Relaxed structures: VIr2

Films of VIr2 with (101) faces were cut to different thicknesses. Each has the bulk's composition, and bare surfaces. Indices refer to the conventional cell of the ordered crystal (I41/amd). On the cubic axes of the simpler crystal in which V and Ir aren't told apart, (101) is of the type {610}. The in-plane lattice was held at the bulk's, and all atoms relaxed.

VIr2 (I41/amd), spin-polarized, relaxed in PBEsol:
{"group": "I4_1/amd", "origin": 2, "cell": {"a": 3.768, "c": 23.037}, "sites": [["Ir", "8e", 0, 0.25, 0.1255], ["Ir", "8e", 0, 0.25, 0.7912], ["V", "8e", 0, 0.25, 0.2943]]}

The (101) surface of VIr2 (I41/amd), 3.7 Å film, spin-polarized, relaxed in PBEsol:
12
Lattice="11.8226 0 0 -0.6006 3.7201 0 0 0 16.3892" pbc="T T F"
V 7.657 1.236 6.934
Ir 5.702 2.829 6.913
V 4.19 0.676 7.348
Ir 1.912 2.217 7.486
Ir 0.351 0.057 7.631
Ir 9.906 1.599 8.01
Ir 7.828 3.172 8.379
Ir 6.161 0.995 8.758
Ir 3.999 2.554 8.904
V 2.321 0.375 9.041
Ir 0.209 1.942 9.476
V 10.077 3.535 9.455

The (101) surface of VIr2 (I41/amd), 7.4 Å film, spin-polarized, relaxed in PBEsol:
24
Lattice="11.8226 0 0 -0.6006 3.7201 0 0 0 20.108" pbc="T T F"
V 7.691 1.242 6.809
Ir 5.678 2.825 6.83
V 4.044 0.653 7.318
Ir 1.941 2.222 7.498
Ir 0.304 0.049 7.742
Ir 9.911 1.6 8.126
Ir 7.805 3.168 8.382
Ir 6.181 0.998 8.681
Ir 4.041 2.561 8.987
V 2.38 0.384 9.122
Ir 0.283 1.954 9.547
V 10.004 3.523 9.718
V 8.331 1.345 10.39
Ir 6.228 2.914 10.562
V 4.733 0.764 10.986
Ir 2.47 2.307 11.121
Ir 0.931 0.15 11.427
Ir 10.53 1.7 11.726
Ir 8.423 3.268 11.982
Ir 6.809 1.099 12.366
Ir 4.571 2.647 12.61
V 3.068 0.495 12.79
Ir 0.834 2.043 13.278
V 10.644 3.627 13.299

The (101) surface of VIr2 (I41/amd), 11.2 Å film, spin-polarized, relaxed in PBEsol:
36
Lattice="11.8226 0 0 -0.6006 3.7201 0 0 0 23.8269" pbc="T T F"
V 7.708 1.244 6.79
Ir 5.692 2.827 6.824
V 4.052 0.654 7.274
Ir 1.933 2.221 7.508
Ir 0.308 0.05 7.747
Ir 9.909 1.6 8.15
Ir 7.801 3.168 8.389
Ir 6.178 0.997 8.658
Ir 4.041 2.561 8.975
V 2.355 0.38 9.163
Ir 0.281 1.954 9.568
V 10.039 3.529 9.76
V 8.344 1.347 10.301
Ir 6.209 2.911 10.554
V 4.695 0.758 10.91
Ir 2.491 2.311 11.138
Ir 0.906 0.146 11.43
Ir 10.547 1.703 11.742
Ir 8.388 3.263 12.085
Ir 6.807 1.099 12.397
Ir 4.622 2.655 12.689
V 3.018 0.487 12.916
Ir 0.903 2.054 13.273
V 10.591 3.618 13.525
V 8.896 1.436 14.067
Ir 6.831 3.011 14.259
V 5.358 0.865 14.664
Ir 3.072 2.404 14.852
Ir 1.535 0.248 15.169
Ir 11.134 1.797 15.437
Ir 9.026 3.366 15.677
Ir 7.405 1.195 16.08
Ir 5.179 2.745 16.319
V 3.661 0.591 16.553
V 0.005 0.001 17.037
Ir 1.42 2.138 17.003
